Relaxed structures: I41/a BaWO4(001) on I-4 Cu2ZnSnS4(001)

2 cells of BaWO4(001) on 2 of Cu2ZnSnS4(001), with [1-10] along [110]; the film is strained by −3.8% and −3.8% in the plane and +3.1% along its normal. The learned potential PET-MAD placed the film on the substrate, for up to three pairs of terminations. DFT then relaxed up to 6 Å on each side of the interface, with the rest of the substrate held and the rest of the film rigid, and the same atoms of each slab alone.

The interface (12 Ba, 20 Cu, 48 O, 40 S, 10 Sn, 12 W and 10 Zn atoms), relaxed in r2SCAN+rVV10:
152
Lattice="5.3958 5.3958 0 -5.3958 5.3958 0 0 0 60.48" pbc="T T F"
Cu 2.668 2.717 7.531
Zn 0.033 10.752 7.703
S -1.291 3.991 8.091
S 1.276 6.786 8.086
S 1.306 1.464 8.486
S -1.312 9.31 8.482
Cu -0.228 2.874 9.703
Sn -2.445 5.202 9.678
Sn 2.458 5.595 9.669
Cu 0.237 7.917 9.7
S -1.304 1.371 11.074
S 1.247 4.002 11.072
S -1.238 6.794 11.078
S 1.303 9.428 11.07
Zn -2.701 2.701 12.381
Zn 2.698 2.699 12.352
Cu 0.001 5.392 12.395
Cu 5.391 5.397 12.364
S -1.393 4.125 13.671
S 4.003 4.125 13.671
S -4.003 6.666 13.671
S 1.393 6.666 13.671
Sn 0 2.698 15.064
Cu -2.698 5.396 15.064
Cu 2.698 5.396 15.064
Sn 0 8.094 15.064
S -3.968 4.091 16.456
S 1.427 4.091 16.456
S -1.427 6.701 16.456
S 3.968 6.701 16.456
Zn 0 0 17.756
Cu -2.698 2.698 17.756
Cu 2.698 2.698 17.756
Zn 0 5.396 17.756
S 1.305 1.427 19.056
S -1.305 3.968 19.056
S 1.305 6.823 19.056
S -1.305 9.364 19.056
Cu 0 2.698 20.448
Sn -2.698 5.396 20.448
Sn 2.698 5.396 20.448
Cu 0 8.094 20.448
S -1.27 1.393 21.84
S 1.27 4.003 21.84
S -1.27 6.789 21.84
S 1.27 9.399 21.84
Cu 0 0 23.14
Zn -2.698 2.698 23.14
Zn 2.698 2.698 23.14
Cu 0 5.396 23.14
S -1.393 4.125 24.44
S 4.003 4.125 24.44
S -4.003 6.666 24.44
S 1.393 6.666 24.44
Sn 0 2.698 25.833
Cu -2.698 5.396 25.833
Cu 2.698 5.396 25.833
Sn 0 8.094 25.833
S -3.968 4.091 27.225
S 1.427 4.091 27.225
S -1.427 6.701 27.225
S 3.968 6.701 27.225
Cu 2.696 2.697 28.52
Zn -0.002 5.394 28.541
Zn 5.394 5.395 28.517
Cu 2.696 8.092 28.526
S 1.241 1.488 29.811
S -1.244 9.303 29.81
S -1.321 3.959 29.851
S 1.32 6.825 29.85
Sn 2.749 5.341 31.169
Sn -2.756 5.442 31.163
Cu 0.007 2.776 31.322
Cu -0.004 8.017 31.315
S -1.211 1.247 32.634
S 1.205 9.543 32.636
S 1.513 3.911 32.677
S -1.507 6.87 32.658
Cu 0.001 5.389 32.758
Zn 2.693 8.092 33.448
O 0.98 2.082 34.899
O -1.506 3.492 34.928
O 1.488 7.278 34.914
O -1.027 8.636 34.912
Ba 2.785 5.13 35.649
Ba -2.703 5.711 35.637
W -0.211 2.782 35.965
W 0.227 8.026 35.965
O 0.868 9.447 36.831
O -0.851 1.418 36.919
O 0.687 4.042 36.855
O -0.641 6.803 36.931
O -1.917 3.953 37.98
O 3.461 3.965 38.002
O -3.406 6.862 37.988
O 1.959 6.881 37.966
W -2.658 2.701 39.009
Ba -5.35 5.396 39.036
W -2.656 8.097 39.027
Ba 0.043 5.392 39.059
O -1.423 1.942 40.054
O 1.503 3.447 40.058
O -1.423 7.338 40.054
O 1.503 8.843 40.058
O -1.424 4.638 41.22
O 3.972 4.638 41.22
O -3.897 6.142 41.221
O 1.499 6.142 41.221
Ba 0.037 2.692 42.257
W -2.66 5.389 42.255
W 2.735 5.389 42.255
Ba 0.037 8.088 42.257
O -3.413 4.154 43.291
O 1.983 4.154 43.291
O -1.908 6.624 43.29
O 3.488 6.624 43.29
O 0.789 1.231 44.459
O -0.717 4.155 44.462
O 0.789 6.627 44.459
O -0.717 9.551 44.462
Ba -2.661 2.691 45.495
W -5.357 5.392 45.495
W 0.038 5.392 45.495
Ba -2.661 8.087 45.495
O -4.121 4.64 46.529
O 1.275 4.64 46.529
O -1.194 6.145 46.533
O 4.201 6.145 46.533
O 1.274 1.941 47.695
O -1.199 3.444 47.696
O 1.274 7.336 47.695
O -1.199 8.84 47.696
W 0.038 2.692 48.727
Ba -2.659 5.39 48.731
Ba 2.737 5.39 48.731
W 0.038 8.088 48.727
O -0.68 1.432 49.755
O 0.757 3.954 49.752
O -0.68 6.827 49.755
O 0.757 9.35 49.752
O -3.398 6.766 50.946
O 1.998 6.766 50.946
O -1.926 4.019 50.953
O 3.47 4.019 50.953
W -2.661 2.691 51.907
W -2.661 8.087 51.907
Ba -5.356 5.389 52.012
Ba 0.04 5.389 52.012
O -1.412 1.99 52.935
O 1.485 3.388 52.938
O -1.412 7.386 52.935
O 1.485 8.784 52.938

The strained slab of I41/a BaWO4(001) alone (12 Ba, 48 O and 12 W atoms), relaxed in r2SCAN+rVV10:
72
Lattice="5.3958 5.3958 0 -5.3958 5.3958 0 0 0 32" pbc="T T F"
O 0.962 1.842 6.987
O -1.496 3.275 7.024
O 0.968 7.237 6.988
O -1.495 8.662 7.022
Ba -2.653 5.537 7.876
Ba 2.747 5.533 7.876
W -0.138 2.75 8.024
W -0.135 8.142 8.023
O 0.653 4.208 8.717
O 0.649 9.605 8.715
O -0.844 1.611 9.214
O -0.842 7.004 9.214
O -2.018 4.087 10.142
O 3.379 4.086 10.142
O -3.478 6.956 10.057
O 1.918 6.957 10.056
W -2.65 2.729 11.117
Ba -5.332 5.404 11.141
Ba 0.064 5.404 11.141
W -2.65 8.125 11.118
O -1.429 1.937 12.155
O 1.498 3.442 12.158
O -1.429 7.333 12.155
O 1.498 8.838 12.158
O -1.429 4.633 13.32
O 3.966 4.633 13.32
O -3.903 6.137 13.322
O 1.493 6.137 13.322
Ba 0.031 2.687 14.358
W -2.666 5.384 14.355
W 2.729 5.384 14.355
Ba 0.031 8.083 14.358
O -3.419 4.149 15.392
O 1.977 4.149 15.392
O -1.913 6.619 15.39
O 3.482 6.619 15.39
O 0.784 1.226 16.559
O -0.723 4.151 16.562
O 0.784 6.622 16.559
O -0.723 9.546 16.562
Ba -2.667 2.686 17.596
W -5.363 5.387 17.596
W 0.032 5.387 17.596
Ba -2.667 8.082 17.596
O -4.127 4.635 18.63
O 1.269 4.635 18.63
O -1.2 6.14 18.634
O 4.196 6.14 18.634
O 1.268 1.936 19.796
O -1.205 3.439 19.797
O 1.268 7.331 19.796
O -1.205 8.835 19.797
W 0.032 2.687 20.827
Ba -2.665 5.385 20.832
Ba 2.731 5.385 20.832
W 0.032 8.083 20.827
O -0.686 1.427 21.856
O 0.751 3.949 21.853
O -0.686 6.822 21.856
O 0.751 9.345 21.853
O -3.403 6.761 23.047
O 1.992 6.761 23.047
O -1.932 4.014 23.053
O 3.464 4.014 23.053
W -2.667 2.686 24.008
W -2.667 8.082 24.008
Ba -5.362 5.384 24.112
Ba 0.034 5.384 24.112
O -1.418 1.985 25.036
O 1.479 3.383 25.039
O -1.418 7.381 25.036
O 1.479 8.779 25.039

The interface (12 Ba, 20 Cu, 48 O, 40 S, 10 Sn, 12 W and 10 Zn atoms), relaxed in r2SCAN+rVV10:
152
Lattice="5.3958 5.3958 0 -5.3958 5.3958 0 0 0 60.48" pbc="T T F"
Sn -2.011 4.812 7.221
Cu -0.123 2.827 8.14
S 1.45 4.235 8.339
S 3.944 6.588 8.34
S -4.053 4.078 8.44
S -1.204 6.821 8.422
Zn 2.673 2.724 9.511
Cu 0.039 0.102 9.611
Zn 2.616 7.963 9.596
Cu -0.026 5.345 9.673
S -1.45 4.073 11.026
S 4.023 4.155 10.956
S 1.371 6.588 11.046
S -3.949 6.685 11.011
Sn -0.009 8.102 12.336
Sn 0.007 2.693 12.353
Cu -2.689 5.389 12.395
Cu 2.738 5.356 12.389
S -3.968 4.091 13.787
S 1.427 4.091 13.787
S -1.427 6.701 13.787
S 3.968 6.701 13.787
Zn 0 0 15.087
Cu -2.698 2.698 15.087
Cu 2.698 2.698 15.087
Zn 0 5.396 15.087
S 1.305 1.427 16.387
S -1.305 3.968 16.387
S 1.305 6.823 16.387
S -1.305 9.364 16.387
Cu 0 2.698 17.779
Sn -2.698 5.396 17.779
Sn 2.698 5.396 17.779
Cu 0 8.094 17.779
S -1.27 1.393 19.171
S 1.27 4.003 19.171
S -1.27 6.789 19.171
S 1.27 9.399 19.171
Cu 0 0 20.471
Zn -2.698 2.698 20.471
Zn 2.698 2.698 20.471
Cu 0 5.396 20.471
S -1.393 4.125 21.771
S 4.003 4.125 21.771
S -4.003 6.666 21.771
S 1.393 6.666 21.771
Sn 0 2.698 23.163
Cu -2.698 5.396 23.163
Cu 2.698 5.396 23.163
Sn 0 8.094 23.163
S -3.968 4.091 24.556
S 1.427 4.091 24.556
S -1.427 6.701 24.556
S 3.968 6.701 24.556
Zn 0 0 25.856
Cu -2.698 2.698 25.856
Cu 2.698 2.698 25.856
Zn 0 5.396 25.856
S 1.305 1.427 27.155
S -1.305 3.968 27.155
S 1.305 6.823 27.155
S -1.305 9.364 27.155
Sn -2.695 5.403 28.513
Cu 0.011 8.107 28.486
Cu 0.005 2.697 28.646
Sn 2.711 5.396 28.571
S -1.239 6.778 29.823
S 1.183 9.495 29.842
S -1.321 1.371 30.072
S 1.345 4.027 30.059
Cu 0.139 5.596 31.239
Zn 2.481 8.145 31.18
Zn -2.484 8.111 31.251
Cu -0.004 10.731 31.415
S -1.381 4.153 32.272
S -3.894 6.769 32.578
S 0.779 7.297 32.599
S -0.733 8.863 32.616
Sn -0.561 2.271 33.6
Cu -2.966 4.975 33.557
O 0.6 3.937 35.01
O -4.287 4.323 34.957
O 3.636 5.148 35.313
O -1.699 5.561 35.292
Ba -2.882 7.738 35.939
Ba 2.225 7.398 36.007
W -0.205 10.173 36.078
W -0.457 4.717 36.225
O 0.44 0.756 37.018
O -0.588 8.676 36.986
O -1.168 3.39 37.167
O 0.524 5.844 37.2
O -2.19 5.973 38.237
O 1.81 3.423 38.307
O 3.219 5.947 38.262
O 1.751 8.848 38.35
Ba -0.226 2.025 39.309
W -2.901 4.741 39.316
W 2.486 4.728 39.322
Ba -0.229 7.42 39.336
O -1.656 4.006 40.35
O 3.74 4.006 40.35
O -4.125 5.512 40.353
O 1.271 5.512 40.353
O 1.266 2.811 41.517
O -1.656 6.703 41.516
O 3.739 6.703 41.516
O 1.266 8.207 41.517
Ba -0.196 4.756 42.553
W -2.893 7.454 42.55
W 2.503 7.454 42.55
Ba -0.196 10.152 42.553
O -2.14 3.293 43.585
O 3.255 3.293 43.585
O -3.646 6.218 43.587
O 1.75 6.218 43.587
O 0.557 3.296 44.754
O -0.949 6.22 44.757
O 4.447 6.22 44.757
O 0.557 8.691 44.754
W -0.194 2.06 45.791
Ba -2.894 4.755 45.791
Ba 2.502 4.755 45.791
W -0.194 7.456 45.791
O 1.042 1.308 46.825
O -1.427 2.814 46.828
O 1.042 6.704 46.825
O -1.427 8.21 46.828
O 1.042 4.005 47.991
O -1.431 5.509 47.992
O 3.964 5.509 47.992
O 1.042 9.401 47.991
W -0.195 4.756 49.022
Ba -2.892 7.455 49.027
Ba 2.504 7.455 49.027
W -0.195 10.152 49.022
O 0.524 0.623 50.048
O 0.524 6.018 50.048
O -0.913 3.496 50.051
O -0.913 8.892 50.051
O 1.766 3.434 51.242
O -2.159 6.084 51.248
O 3.237 6.084 51.248
O 1.766 8.83 51.242
W -2.894 4.756 52.203
W 2.502 4.756 52.203
Ba -0.193 2.057 52.307
Ba -0.193 7.453 52.307
O -1.645 4.054 53.231
O 3.751 4.054 53.231
O -4.144 5.452 53.234
O 1.252 5.452 53.234
